Relaxed structures: P63/mmc NbSe2(0001) on Fm-3m La(111)

16 cells of NbSe2(0001) on 13 of La(111), with [1-210] along [3-41]; the film is strained by −3.4% and −3.4% in the plane and +2.1% along its normal. The learned potential PET-MAD placed the film on the substrate, for up to three pairs of terminations. DFT then relaxed up to 6 Å on each side of the interface, with the rest of the substrate held and the rest of the film rigid, and the same atoms of each slab alone.

The interface (52 La, 32 Nb and 64 Se atoms), relaxed in r2SCAN+rVV10:
148
Lattice="-3.7156 12.8713 0 -9.2891 -9.6535 0 0 0 34.56" pbc="T T F"
La -7.428 -6.446 6.826
La -9.286 -3.228 6.826
La -5.57 -3.228 6.826
La -11.143 -0.01 6.826
La -7.428 -0.01 6.826
La -3.712 -0.01 6.826
La -9.286 3.208 6.826
La -5.57 3.208 6.826
La -1.854 3.208 6.826
La -7.428 6.426 6.826
La -3.712 6.426 6.826
La -5.57 9.643 6.826
La -3.712 12.861 6.826
La -9.283 -5.374 9.621
La -5.567 -5.374 9.621
La -11.14 -2.156 9.621
La -7.425 -2.156 9.621
La -3.709 -2.156 9.621
La -9.283 1.062 9.621
La -5.567 1.062 9.621
La -1.851 1.062 9.621
La -11.14 4.279 9.621
La -7.425 4.279 9.621
La -3.709 4.279 9.621
La -5.567 7.497 9.621
La -3.709 10.715 9.621
La -8.715 3.015 12.461
La -7.196 -6.46 12.596
La -5.225 -3.203 12.658
La -3.369 -0.128 12.716
La -12.605 2.983 12.658
La -8.699 -3.615 12.839
La -7.301 -0.277 12.928
La -10.595 -0.194 12.947
La -5.473 3.2 12.91
La -3.349 6.33 12.919
La -7.163 6.623 12.945
La -5.117 9.837 12.896
La -1.725 3.003 12.951
La -10.491 4.194 15.307
La -11.575 0.919 15.847
La -9.296 -6.137 15.881
La -5.937 -5.107 15.902
La -10.423 -2.549 15.855
La -3.519 -2.475 15.886
La -6.982 -1.796 15.918
La -1.163 0.128 15.91
La -4.615 0.894 15.893
La -8.035 1.654 15.912
La -3.627 4.268 15.902
La -7.252 5.059 15.88
La -4.829 7.826 15.868
Se -1.745 5.05 18.145
Se -5.058 5.833 18.149
Se -2.727 8.297 18.141
Se -5.481 -3.018 18.182
Se -3.169 -0.558 18.177
Se -6.454 0.22 18.179
Se -7.801 -5.394 18.29
Se -8.753 -2.201 18.284
Se -9.717 1.011 18.263
Se -0.852 1.875 18.277
Se -4.118 2.631 18.29
Se -7.364 3.415 18.291
Se -10.613 4.255 18.253
Se -8.258 6.64 18.267
Se -5.961 9.085 18.277
Se -3.662 11.502 18.271
Nb -3.175 6.39 19.921
Nb -8.28 -7.281 19.998
Nb -5.938 -4.878 19.982
Nb -9.217 -4.069 19.994
Nb -3.652 -2.436 19.958
Nb -6.873 -1.653 19.958
Nb -10.163 -0.859 19.977
Nb -1.329 -0.02 19.975
Nb -4.585 0.736 19.961
Nb -7.842 1.542 19.978
Nb -11.08 2.377 19.986
Nb -2.253 3.196 19.981
Nb -5.504 3.98 19.99
Nb -8.755 4.779 19.992
Nb -6.413 7.191 19.977
Nb -4.102 9.611 19.978
Se -7.806 -5.392 21.684
Se -5.49 -2.988 21.657
Se -8.74 -2.185 21.664
Se -3.184 -0.575 21.658
Se -6.433 0.212 21.658
Se -9.692 1.011 21.675
Se -0.869 1.848 21.68
Se -4.113 2.625 21.664
Se -7.356 3.421 21.677
Se -10.61 4.245 21.683
Se -1.805 5.074 21.657
Se -5.007 5.861 21.652
Se -8.264 6.662 21.681
Se -2.727 8.244 21.651
Se -5.97 9.085 21.658
Se -3.661 11.492 21.67
Se -9.682 -5.934 24.709
Se -7.36 -3.52 24.709
Se -10.611 -2.716 24.709
Se -5.038 -1.107 24.709
Se -8.289 -0.303 24.709
Se -11.54 0.502 24.709
Se -2.716 1.306 24.709
Se -5.967 2.111 24.709
Se -9.218 2.915 24.709
Se -12.469 3.72 24.709
Se -3.644 4.524 24.709
Se -6.896 5.329 24.709
Se -10.147 6.133 24.709
Se -4.573 7.742 24.709
Se -7.824 8.546 24.709
Se -5.502 10.96 24.709
Nb -8.286 -7.276 26.401
Nb -5.964 -4.862 26.401
Nb -9.215 -4.058 26.401
Nb -3.642 -2.449 26.401
Nb -6.893 -1.644 26.401
Nb -10.144 -0.84 26.401
Nb -1.319 -0.036 26.401
Nb -4.571 0.769 26.401
Nb -7.822 1.573 26.401
Nb -11.073 2.378 26.401
Nb -2.248 3.182 26.401
Nb -5.499 3.987 26.401
Nb -8.751 4.791 26.401
Nb -3.177 6.4 26.401
Nb -6.428 7.205 26.401
Nb -4.106 9.618 26.401
Se -9.681 -5.936 28.115
Se -7.359 -3.522 28.115
Se -10.61 -2.718 28.115
Se -5.037 -1.109 28.115
Se -8.288 -0.305 28.115
Se -11.539 0.5 28.115
Se -2.715 1.304 28.115
Se -5.966 2.109 28.115
Se -9.217 2.913 28.115
Se -12.468 3.718 28.115
Se -3.644 4.522 28.115
Se -6.895 5.327 28.115
Se -10.146 6.131 28.115
Se -4.572 7.74 28.115
Se -7.824 8.544 28.115
Se -5.501 10.958 28.115

The slab of Fm-3m La(111) alone (52 La atoms), relaxed in r2SCAN+rVV10:
52
Lattice="-3.7156 12.8713 0 -9.2891 -9.6535 0 0 0 22.4" pbc="T T F"
La -7.428 -6.446 6.852
La -9.286 -3.228 6.852
La -5.57 -3.228 6.852
La -11.143 -0.01 6.852
La -7.428 -0.01 6.852
La -3.712 -0.01 6.852
La -9.286 3.208 6.852
La -5.57 3.208 6.852
La -1.854 3.208 6.852
La -7.428 6.426 6.852
La -3.712 6.426 6.852
La -5.57 9.643 6.852
La -3.712 12.861 6.852
La -9.283 -5.374 9.646
La -5.567 -5.374 9.646
La -11.14 -2.156 9.646
La -7.425 -2.156 9.646
La -3.709 -2.156 9.646
La -9.283 1.062 9.646
La -5.567 1.062 9.646
La -1.851 1.062 9.646
La -11.14 4.279 9.646
La -7.425 4.279 9.646
La -3.709 4.279 9.646
La -5.567 7.497 9.646
La -3.709 10.715 9.646
La -9.4 -7.823 12.691
La -7.622 -4.602 12.707
La -5.721 -1.353 12.658
La -9.302 -1.337 12.727
La -11.27 1.909 12.701
La -3.857 1.911 12.708
La -9.373 5.121 12.7
La -5.708 5.059 12.686
La -3.924 8.293 12.67
La -1.913 -1.331 12.759
La -7.546 1.886 12.757
La -1.922 5.175 12.754
La -7.499 8.345 12.757
La -7.486 -6.513 15.493
La -5.677 -3.299 15.511
La -11.222 -0.145 15.475
La -7.408 -0.088 15.529
La -3.81 -0.111 15.498
La -9.364 3.112 15.547
La -1.882 3.079 15.529
La -5.601 3.153 15.546
La -7.461 6.314 15.51
La -3.793 6.35 15.507
La -9.301 -3.322 15.589
La -5.569 9.561 15.565
La -3.725 12.796 15.562

The strained slab of P63/mmc NbSe2(0001) alone (32 Nb and 64 Se atoms), relaxed in r2SCAN+rVV10:
96
Lattice="-3.7156 12.8713 0 -9.2891 -9.6535 0 0 0 23.04" pbc="T T F"
Se -7.79 -5.323 6.614
Se -5.467 -2.91 6.614
Se -8.719 -2.105 6.614
Se -3.145 -0.496 6.614
Se -6.396 0.308 6.614
Se -9.648 1.113 6.614
Se -0.823 1.917 6.614
Se -4.074 2.721 6.614
Se -7.325 3.526 6.614
Se -10.576 4.33 6.614
Se -1.752 5.135 6.614
Se -5.003 5.939 6.614
Se -8.254 6.744 6.614
Se -2.681 8.353 6.614
Se -5.932 9.157 6.614
Se -3.61 11.571 6.614
Nb -8.254 -7.198 8.323
Nb -5.932 -4.785 8.323
Nb -9.183 -3.98 8.323
Nb -3.61 -2.371 8.323
Nb -6.861 -1.567 8.323
Nb -10.112 -0.762 8.323
Nb -1.288 0.042 8.323
Nb -4.539 0.847 8.323
Nb -7.79 1.651 8.323
Nb -11.041 2.456 8.323
Nb -2.216 3.26 8.323
Nb -5.468 4.064 8.323
Nb -8.719 4.869 8.323
Nb -3.145 6.478 8.323
Nb -6.396 7.282 8.323
Nb -4.074 9.696 8.323
Se -7.79 -5.324 10.015
Se -5.468 -2.911 10.015
Se -8.719 -2.106 10.015
Se -3.146 -0.497 10.015
Se -6.397 0.307 10.015
Se -9.648 1.112 10.015
Se -0.823 1.916 10.015
Se -4.075 2.721 10.015
Se -7.326 3.525 10.015
Se -10.577 4.33 10.015
Se -1.752 5.134 10.015
Se -5.003 5.938 10.015
Se -8.255 6.743 10.015
Se -2.681 8.352 10.015
Se -5.932 9.156 10.015
Se -3.61 11.57 10.015
Se -9.655 -5.859 12.999
Se -7.333 -3.446 12.999
Se -10.584 -2.642 12.999
Se -5.01 -1.033 12.999
Se -8.261 -0.228 12.999
Se -11.513 0.576 12.999
Se -2.688 1.381 12.999
Se -5.939 2.185 12.999
Se -9.19 2.99 12.999
Se -12.442 3.794 12.999
Se -3.617 4.599 12.999
Se -6.868 5.403 12.999
Se -10.119 6.207 12.999
Se -4.546 7.816 12.999
Se -7.797 8.621 12.999
Se -5.475 11.034 12.999
Nb -8.259 -7.201 14.691
Nb -5.936 -4.788 14.691
Nb -9.188 -3.984 14.691
Nb -3.614 -2.375 14.691
Nb -6.865 -1.57 14.691
Nb -10.117 -0.766 14.691
Nb -1.292 0.039 14.691
Nb -4.543 0.843 14.691
Nb -7.794 1.648 14.691
Nb -11.045 2.452 14.691
Nb -2.221 3.257 14.691
Nb -5.472 4.061 14.691
Nb -8.723 4.866 14.691
Nb -3.15 6.474 14.691
Nb -6.401 7.279 14.691
Nb -4.079 9.692 14.691
Se -9.654 -5.861 16.405
Se -7.332 -3.448 16.405
Se -10.583 -2.644 16.405
Se -5.01 -1.035 16.405
Se -8.261 -0.23 16.405
Se -11.512 0.574 16.405
Se -2.687 1.379 16.405
Se -5.939 2.183 16.405
Se -9.19 2.988 16.405
Se -12.441 3.792 16.405
Se -3.616 4.596 16.405
Se -6.867 5.401 16.405
Se -10.118 6.205 16.405
Se -4.545 7.814 16.405
Se -7.796 8.619 16.405
Se -5.474 11.032 16.405
